Relaxed structures: Ga2AlAsSe3

In Ga2AlAsSe3, one Al atom in 6 was replaced by Ge, Sn or Hg. All runs used one cell of 42 atoms, in which the atoms and the lattice relaxed.

Ga2AlAsSe3 (Cm), relaxed in r2SCAN:
{"group": "Cm", "cell": {"a": 13.095, "b": 3.894, "c": 6.833, "beta": 98.96}, "sites": [["Al", "2a", 0.2702, 0.5, 0.2321], ["As", "2a", 0.0785, 0.5, 0.1812], ["Ga", "2a", 0.0062, 0.5, 0.489], ["Ga", "2a", 0.4998, 0.5, 0.0002], ["Se", "2a", 0.075, 0, 0.6861], ["Se", "2a", 0.3182, 0, 0.4484], ["Se", "2a", 0.3193, 0.5, 0.9217]]}

Ga2AlAsSe3 (Cm), relaxed in r2SCAN+D3(BJ)-ATM:
{"group": "Cm", "cell": {"a": 13.014, "b": 3.877, "c": 6.794, "beta": 99.12}, "sites": [["Al", "2a", 0.2702, 0.5, 0.2317], ["As", "2a", 0.0781, 0.5, 0.1812], ["Ga", "2a", 0.0068, 0.5, 0.4902], ["Ga", "2a", 0.4993, 0.5, 0.9991], ["Se", "2a", 0.0769, 0, 0.6875], ["Se", "2a", 0.3179, 0.5, 0.9189], ["Se", "2a", 0.318, 0, 0.45]]}

Ga2AlAsSe3 (Cm), relaxed in HISS:
{"group": "Cm", "cell": {"a": 13.036, "b": 3.877, "c": 6.805, "beta": 99.0}, "sites": [["Al", "2a", 0.2699, 0.5, 0.2319], ["As", "2a", 0.0781, 0.5, 0.1817], ["Ga", "2a", 0.0002, 0, 0.0001], ["Ga", "2a", 0.0064, 0.5, 0.4898], ["Se", "2a", 0.074, 0, 0.6859], ["Se", "2a", 0.3188, 0, 0.4469], ["Se", "2a", 0.3197, 0.5, 0.9224]]}

Ge substituting for Al in Ga2AlAsSe3 (Cm), 1 in 6, relaxed in r2SCAN:
42
Lattice="-5.4766 5.8896 -6.7492 5.4766 5.8896 6.7492 7.5925 -5.8896 -6.7342" pbc="T T T"
Se -0.736 2.177 -10.384
Ga 1.666 2.012 -10.188
Se 2.321 0 -8.905
Se 2.415 3.942 -8.85
Se 5.32 -1.961 -7.286
Se 5.32 1.961 -7.286
Se -1.219 3.942 -7.259
Ga 1.071 3.903 -6.754
Ga 7.586 5.89 -6.725
As 8.414 -3.921 -5.519
As 8.42 0 -5.518
As 1.9 1.946 -5.538
As 8.414 3.921 -5.519
As 1.874 5.89 -5.545
Al 4.363 -1.909 -5.183
Al 4.363 1.909 -5.183
Al -2.198 3.931 -5.166
Ge 4.353 5.89 -5.053
Se 4.745 0 -3.703
Se -1.803 5.89 -3.711
Se 4.741 3.713 -3.635
Ga 0.626 1.961 -3.46
Ga 7.165 0 -3.425
Ga 7.142 3.878 -3.438
Ga 0.62 5.89 -3.446
Se 1.294 0 -2.121
Se 7.892 1.948 -2.101
Se 1.318 3.924 -2.136
Se 1.318 7.855 -2.136
Se 10.756 0 -0.497
Se 4.257 1.948 -0.51
Se 4.241 5.89 -0.545
Ga 6.548 1.986 -0.005
Ga 0.005 3.93 -0.011
Ga 6.523 5.89 -0.016
Ga 0.005 7.849 -0.011
As 7.376 3.944 1.212
Al 3.278 1.959 1.583
Al 3.28 5.89 1.556
Se 3.683 3.935 3.018
Se 3.683 7.844 3.018
Ga 6.103 3.928 3.289

Ge substituting for Al in Ga2AlAsSe3 (Cm), 1 in 6, relaxed in PBEsol:
42
Lattice="-5.4156 5.8574 -6.6868 5.4156 5.8574 6.6868 7.5413 -5.8574 -6.699" pbc="T T T"
Ga 1.679 1.993 -10.1
Se 2.379 0 -8.821
Se 2.46 3.917 -8.775
Se 5.256 -1.95 -7.281
Se 5.256 1.95 -7.281
Se -1.223 3.925 -7.252
Ga 1.068 3.879 -6.724
As 8.345 -3.902 -5.499
As 8.351 0 -5.496
As 1.887 1.935 -5.499
As 8.345 3.902 -5.499
As 1.865 5.857 -5.509
Al 4.343 -1.901 -5.15
Al 4.343 1.901 -5.15
Al -2.157 3.909 -5.127
Ge 4.332 5.857 -5.049
Se 4.691 0 -3.639
Se 4.682 3.726 -3.591
Se -1.794 5.857 -3.644
Se 4.682 7.989 -3.591
Ga 7.115 0 -3.401
Ga 0.633 1.952 -3.418
Ga 7.095 3.864 -3.413
Ga 0.631 5.857 -3.401
Se 1.344 0 -2.092
Se 7.876 1.94 -2.088
Se 1.366 3.901 -2.101
Se 1.366 7.814 -2.101
Se 10.634 0 -0.574
Se 4.192 1.932 -0.566
Se 4.175 5.857 -0.59
Ga 12.941 0 -0.027
Ga 6.484 1.978 -0.037
Ga -0.005 3.909 -0.026
Ga 6.458 5.857 -0.042
Ga -0.005 7.806 -0.026
As 7.303 3.922 1.187
Al 3.259 5.857 1.539
Al 3.258 1.948 1.56
Se 3.625 3.914 3.03
Se 3.625 7.801 3.03
Ga 6.048 3.906 3.269

Ge substituting for Al in Ga2AlAsSe3 (Cm), 1 in 6, relaxed in r2SCAN+D3(BJ)-ATM:
42
Lattice="-5.4284 5.865 -6.6985 5.4284 5.865 6.6985 7.5539 -5.865 -6.7066" pbc="T T T"
Se -0.722 2.171 -10.309
Ga 1.675 2.003 -10.121
Se 2.341 0 -8.847
Se 2.436 3.924 -8.793
Se 5.281 -1.952 -7.269
Se 5.281 1.952 -7.269
Se -1.21 3.93 -7.227
Ga 1.075 3.889 -6.72
As 8.361 -3.906 -5.5
As 8.366 0 -5.499
As 1.891 1.936 -5.508
As 8.361 3.906 -5.5
As 1.876 5.865 -5.512
Al 4.341 -1.899 -5.163
Al 4.341 1.899 -5.163
Al -2.174 3.916 -5.13
Ge 4.344 5.865 -5.034
Se 4.714 0 -3.678
Se -1.784 5.865 -3.674
Se 4.706 3.694 -3.611
Ga 7.127 0 -3.408
Ga 0.635 1.953 -3.431
Ga 7.103 3.862 -3.423
Ga 0.633 5.865 -3.417
Se 1.314 0 -2.101
Se 7.864 1.941 -2.094
Se 1.337 3.906 -2.115
Se 1.337 7.823 -2.115
Se 4.196 5.865 -0.569
Se 10.669 0 -0.539
Se 4.218 1.935 -0.529
Ga 12.969 0 -0.01
Ga 6.504 1.976 -0.021
Ga 0 3.913 -0.018
Ga 6.472 5.865 -0.036
Ga 0 7.817 -0.018
As 7.319 3.929 1.191
Al 3.255 5.865 1.537
Al 3.254 1.949 1.568
Se 3.649 3.92 3.003
Se 3.649 7.81 3.003
Ga 6.063 3.912 3.267

Ge substituting for Al in Ga2AlAsSe3 (Cm), 1 in 6, relaxed in HSE06:
42
Lattice="-5.4987 5.8954 -6.7835 5.4987 5.8954 6.7835 7.6064 -5.8954 -6.7548" pbc="T T T"
Se -0.748 2.168 -10.431
Ga 1.657 2.011 -10.229
Se 2.308 0 -8.94
Se 2.399 3.945 -8.89
Se 5.332 -1.964 -7.296
Se 5.332 1.964 -7.296
Se -1.219 3.939 -7.289
Ga 1.072 3.905 -6.779
Ga 7.603 5.895 -6.745
As 1.908 1.949 -5.552
As 1.87 5.895 -5.564
As 8.437 -3.926 -5.532
As 8.443 0 -5.529
As 8.437 3.926 -5.532
Al 4.376 -1.915 -5.193
Al 4.376 1.915 -5.193
Al -2.204 3.934 -5.199
Ge 4.357 5.895 -5.077
Se 4.756 0 -3.723
Se -1.817 5.895 -3.745
Se 4.751 3.727 -3.647
Ga 0.616 1.965 -3.476
Ga 0.605 5.895 -3.463
Ga 7.175 0 -3.433
Ga 7.156 3.884 -3.445
Se 1.276 0 -2.135
Se 7.898 1.95 -2.107
Se 1.299 3.93 -2.149
Se 1.299 7.861 -2.149
Se 10.794 0 -0.484
Se 4.279 1.957 -0.506
Se 4.264 5.895 -0.528
Ga 6.571 1.991 0.005
Ga 0.008 3.935 -0.006
Ga 6.55 5.895 -0.001
Ga 0.008 7.856 -0.006
As 7.406 3.947 1.231
Al 3.294 1.961 1.585
Al 3.295 5.895 1.567
Se 3.694 3.936 3.022
Se 3.694 7.855 3.022
Ga 6.115 3.931 3.307

Sn substituting for Al in Ga2AlAsSe3 (Cm), 1 in 6, relaxed in r2SCAN:
42
Lattice="-5.4845 5.9138 -6.7695 5.4845 5.9138 6.7695 7.6271 -5.9138 -6.7736" pbc="T T T"
Se -0.702 2.229 -10.373
Ga 1.72 2.023 -10.217
Se 2.334 0 -8.932
Se 2.429 3.966 -8.877
Se 5.339 -1.982 -7.293
Se 5.339 1.982 -7.293
Se -1.231 3.952 -7.289
Ga 1.06 3.903 -6.793
As 8.449 -3.937 -5.553
As 8.453 0 -5.553
As 1.91 1.959 -5.559
As 8.449 3.937 -5.553
As 1.779 5.914 -5.571
Al 4.376 -1.903 -5.194
Al 4.376 1.903 -5.194
Al -2.204 3.943 -5.188
Sn 4.408 5.914 -5.135
Se 4.775 0 -3.717
Se -1.839 5.914 -3.733
Se 4.782 3.685 -3.603
Ga 0.637 1.969 -3.474
Ga 7.206 0 -3.448
Ga 7.205 3.891 -3.447
Ga 0.579 5.914 -3.435
Se 1.347 0 -2.162
Se 7.913 1.948 -2.107
Se 1.293 3.945 -2.143
Se 1.293 7.883 -2.143
Se 10.909 0 -0.698
Se 4.253 1.962 -0.52
Se 4.264 5.914 -0.542
Ga 0.061 0 -0.031
Ga 6.545 2.011 -0.023
Ga 0.001 3.945 0
Ga 6.549 5.914 -0.013
Ga 0.001 7.883 0
As 7.395 3.955 1.21
Al 3.281 1.971 1.582
Al 3.286 5.914 1.554
Se 3.697 3.95 3.008
Se 3.697 7.877 3.008
Ga 6.122 3.944 3.295

Sn substituting for Al in Ga2AlAsSe3 (Cm), 1 in 6, relaxed in PBEsol:
42
Lattice="-5.4225 5.8809 -6.7017 5.4225 5.8809 6.7017 7.5679 -5.8809 -6.7276" pbc="T T T"
Se -0.709 2.207 -10.237
Ga 1.717 2.009 -10.119
Se 2.381 0 -8.843
Se 2.476 3.942 -8.793
Se 5.268 -1.966 -7.278
Se 5.268 1.966 -7.278
Se -1.23 3.935 -7.275
Ga 1.062 3.884 -6.753
As 8.369 -3.919 -5.524
As 8.375 0 -5.523
As 1.894 1.947 -5.517
As 8.369 3.919 -5.524
As 1.78 5.881 -5.528
Al 4.352 -1.891 -5.15
Al 4.352 1.891 -5.15
Al -2.163 3.921 -5.144
Sn 4.406 5.881 -5.111
Se -1.83 5.881 -3.661
Se 4.715 0 -3.639
Se 4.713 3.674 -3.536
Ga 7.148 0 -3.416
Ga 0.639 1.959 -3.432
Ga 7.14 3.872 -3.417
Ga 0.59 5.881 -3.395
Se 1.395 0 -2.134
Se 7.898 1.939 -2.091
Se 1.338 3.922 -2.11
Se 1.338 7.84 -2.11
Se 10.778 0 -0.779
Se 4.193 1.946 -0.574
Se 4.191 5.881 -0.588
Ga 0.045 0 -0.056
Ga 6.484 1.997 -0.051
Ga -0.011 3.922 -0.015
Ga 6.476 5.881 -0.04
Ga -0.011 7.84 -0.015
As 7.317 3.934 1.185
Al 3.261 5.881 1.538
Al 3.259 1.96 1.557
Se 3.635 3.928 3.02
Se 3.635 7.834 3.02
Ga 6.061 3.922 3.27

Sn substituting for Al in Ga2AlAsSe3 (Cm), 1 in 6, relaxed in r2SCAN+D3(BJ)-ATM:
42
Lattice="-5.434 5.8894 -6.7154 5.434 5.8894 6.7154 7.5853 -5.8894 -6.7425" pbc="T T T"
Se -0.69 2.231 -10.287
Ga 1.725 2.017 -10.145
Se 2.352 0 -8.871
Se 2.453 3.95 -8.814
Se 5.297 -1.97 -7.275
Se 5.297 1.97 -7.275
Se -1.222 3.942 -7.254
Ga 1.065 3.893 -6.754
As 8.39 -3.923 -5.532
As 8.396 0 -5.531
As 1.899 1.95 -5.528
As 8.39 3.923 -5.532
As 1.791 5.889 -5.533
Al 4.353 -1.892 -5.172
Al 4.353 1.892 -5.172
Al -2.18 3.929 -5.15
Sn 4.412 5.889 -5.103
Se 4.743 0 -3.69
Se -1.819 5.889 -3.693
Se 4.744 3.658 -3.572
Ga 7.167 0 -3.428
Ga 0.646 1.961 -3.445
Ga 7.159 3.873 -3.429
Ga 0.594 5.889 -3.408
Se 1.367 0 -2.142
Se 7.887 1.939 -2.098
Se 1.312 3.927 -2.122
Se 1.312 7.852 -2.122
Se 10.812 0 -0.741
Se 4.214 5.889 -0.569
Se 4.212 1.947 -0.539
Ga 0.049 0 -0.042
Ga 6.499 1.997 -0.039
Ga -0.005 3.928 -0.007
Ga 6.493 5.889 -0.034
Ga -0.005 7.851 -0.007
As 7.333 3.939 1.187
Al 3.259 5.889 1.534
Al 3.254 1.961 1.565
Se 3.661 3.934 2.991
Se 3.661 7.845 2.991
Ga 6.08 3.929 3.27

Sn substituting for Al in Ga2AlAsSe3 (Cm), 1 in 6, relaxed in HSE06:
42
Lattice="-5.5008 5.9164 -6.7827 5.5008 5.9164 6.7827 7.6311 -5.9164 -6.7718" pbc="T T T"
Se -0.727 2.28 -10.362
Ga 1.68 2.037 -10.232
Se 2.3 0 -8.956
Se 2.421 3.971 -8.886
Se 5.345 -1.979 -7.292
Se 5.345 1.979 -7.292
Se -1.235 3.953 -7.287
Ga 1.06 3.919 -6.789
As 1.913 1.96 -5.567
As 1.82 5.916 -5.568
As 8.456 -3.944 -5.546
As 8.464 0 -5.546
As 8.456 3.944 -5.546
Al 4.385 -1.899 -5.193
Al 4.385 1.899 -5.193
Al -2.211 3.948 -5.191
Sn 4.472 5.916 -5.113
Se 4.777 0 -3.722
Se -1.842 5.916 -3.736
Se 4.774 3.637 -3.579
Ga 0.624 1.968 -3.487
Ga 0.577 5.916 -3.458
Ga 7.202 0 -3.443
Ga 7.181 3.88 -3.449
Se 1.345 0 -2.173
Se 1.284 3.945 -2.153
Se 1.284 7.887 -2.153
Se 7.922 1.946 -2.103
Se 10.927 0 -0.71
Se 4.266 1.963 -0.504
Se 4.268 5.916 -0.531
Ga 0.047 0 -0.042
Ga 6.561 1.997 -0.006
Ga 0.003 3.944 0.002
Ga 6.556 5.916 -0.007
Ga 0.003 7.889 0.002
As 7.414 3.957 1.216
Al 3.29 1.969 1.591
Al 3.295 5.916 1.563
Se 3.703 3.951 3.014
Se 3.703 7.882 3.014
Ga 6.125 3.948 3.296

Hg substituting for Al in Ga2AlAsSe3 (Cm), 1 in 6, spin-polarized, relaxed in r2SCAN:
42
Lattice="-5.5302 5.8126 -6.7854 5.5302 5.8126 6.7854 7.6754 -5.8126 -6.7771" pbc="T T T"
Ga 1.664 1.969 -10.234
Se 2.373 0 -8.924
Se 2.413 3.895 -8.877
Se 5.391 -1.982 -7.279
Se 5.391 1.982 -7.279
Se -1.287 3.846 -7.306
Ga 1.107 0 -6.784
Ga 1.017 3.878 -6.802
As 1.932 1.958 -5.566
As 1.762 5.813 -5.56
As 8.512 -3.873 -5.523
As 8.522 0 -5.543
As 8.512 3.873 -5.523
Hg 4.35 5.813 -5.316
Al 4.412 -1.96 -5.157
Al 4.412 1.96 -5.157
Al -2.242 3.875 -5.185
Se 4.824 0 -3.755
Se -1.882 5.813 -3.714
Se 4.817 3.749 -3.615
Se 4.817 7.876 -3.615
Ga 0.655 1.931 -3.486
Ga 0.545 5.813 -3.475
Ga 7.244 0 -3.448
Ga 7.195 3.844 -3.449
Se 1.422 0 -2.179
Se 7.943 1.917 -2.092
Se 1.295 3.888 -2.142
Se 1.295 7.738 -2.142
Se 11.094 0 -0.761
Se 4.243 1.967 -0.521
Se 4.332 5.813 -0.513
Ga 0.087 0 -0.047
Ga 6.547 1.935 -0.016
Ga 0.014 3.864 0
Ga 0.014 7.761 0
As 7.462 3.855 1.219
Al 3.288 1.937 1.6
Al 3.315 5.813 1.58
Se 3.75 3.877 3.032
Se 3.75 7.748 3.032
Ga 6.186 3.882 3.3

Hg substituting for Al in Ga2AlAsSe3 (Cm), 1 in 6, spin-polarized, relaxed in PBEsol:
42
Lattice="-5.4721 5.7732 -6.7232 5.4721 5.7732 6.7232 7.613 -5.7732 -6.7299" pbc="T T T"
Ga 1.666 1.956 -10.138
Se 2.417 0 -8.839
Se 2.452 3.869 -8.793
Se 5.321 -1.977 -7.271
Se 5.321 1.977 -7.271
Se -1.297 3.821 -7.293
Ga 1.002 3.859 -6.764
Ga 1.09 0 -6.746
As 8.432 -3.85 -5.491
As 8.444 0 -5.513
As 1.912 1.947 -5.529
As 8.432 3.85 -5.491
As 1.778 5.773 -5.519
Hg 4.365 5.773 -5.239
Al 4.381 -1.951 -5.122
Al 4.381 1.951 -5.122
Al -2.202 3.852 -5.146
Se 4.761 0 -3.69
Se -1.881 5.773 -3.636
Se 4.753 3.73 -3.544
Se 4.753 7.817 -3.544
Ga 7.184 0 -3.419
Ga 0.653 1.917 -3.448
Ga 7.138 3.817 -3.415
Ga 0.548 5.773 -3.448
Se 1.462 0 -2.147
Se 7.924 1.904 -2.069
Se 1.34 3.863 -2.116
Se 1.34 7.683 -2.116
Se 10.945 0 -0.795
Se 4.175 1.953 -0.57
Se 4.264 5.773 -0.563
Ga 0.067 0 -0.073
Ga 6.474 1.914 -0.04
Ga 0.006 3.837 -0.023
Ga 0.006 7.709 -0.023
As 7.384 3.826 1.194
Al 3.27 1.921 1.578
Al 3.296 5.773 1.557
Se 3.689 3.852 3.048
Se 3.689 7.695 3.048
Ga 6.125 3.856 3.275

Hg substituting for Al in Ga2AlAsSe3 (Cm), 1 in 6, spin-polarized, relaxed in r2SCAN+D3(BJ)-ATM:
42
Lattice="-5.4806 5.7869 -6.7336 5.4806 5.7869 6.7336 7.6354 -5.7869 -6.7489" pbc="T T T"
Ga 1.68 1.96 -10.164
Se 2.399 0 -8.861
Se 2.438 3.878 -8.815
Se 5.352 -1.974 -7.263
Se 5.352 1.974 -7.263
Se -1.282 3.834 -7.278
Ga 1.1 0 -6.751
Ga 1.014 3.862 -6.768
As 8.458 -3.857 -5.504
As 8.469 0 -5.523
As 1.922 1.949 -5.536
As 8.458 3.857 -5.504
As 1.758 5.787 -5.528
Hg 4.339 5.787 -5.282
Al -2.214 3.861 -5.155
Al 4.387 -1.953 -5.134
Al 4.387 1.953 -5.134
Se 4.795 0 -3.731
Se -1.866 5.787 -3.674
Se 4.788 3.732 -3.586
Se 4.788 7.842 -3.586
Ga 0.663 1.923 -3.458
Ga 7.209 0 -3.43
Ga 7.161 3.827 -3.43
Ga 0.555 5.787 -3.448
Se 1.438 0 -2.158
Se 7.919 1.909 -2.081
Se 1.316 3.871 -2.122
Se 1.316 7.703 -2.122
Se 10.997 0 -0.793
Se 4.199 1.953 -0.545
Se 4.285 5.787 -0.541
Ga 0.077 0 -0.059
Ga 6.495 1.924 -0.035
Ga 0.01 3.847 -0.011
Ga 0.01 7.726 -0.011
As 7.402 3.838 1.197
Al 3.267 1.925 1.578
Al 3.294 5.787 1.557
Se 3.715 3.859 3.015
Se 3.715 7.715 3.015
Ga 6.143 3.864 3.275
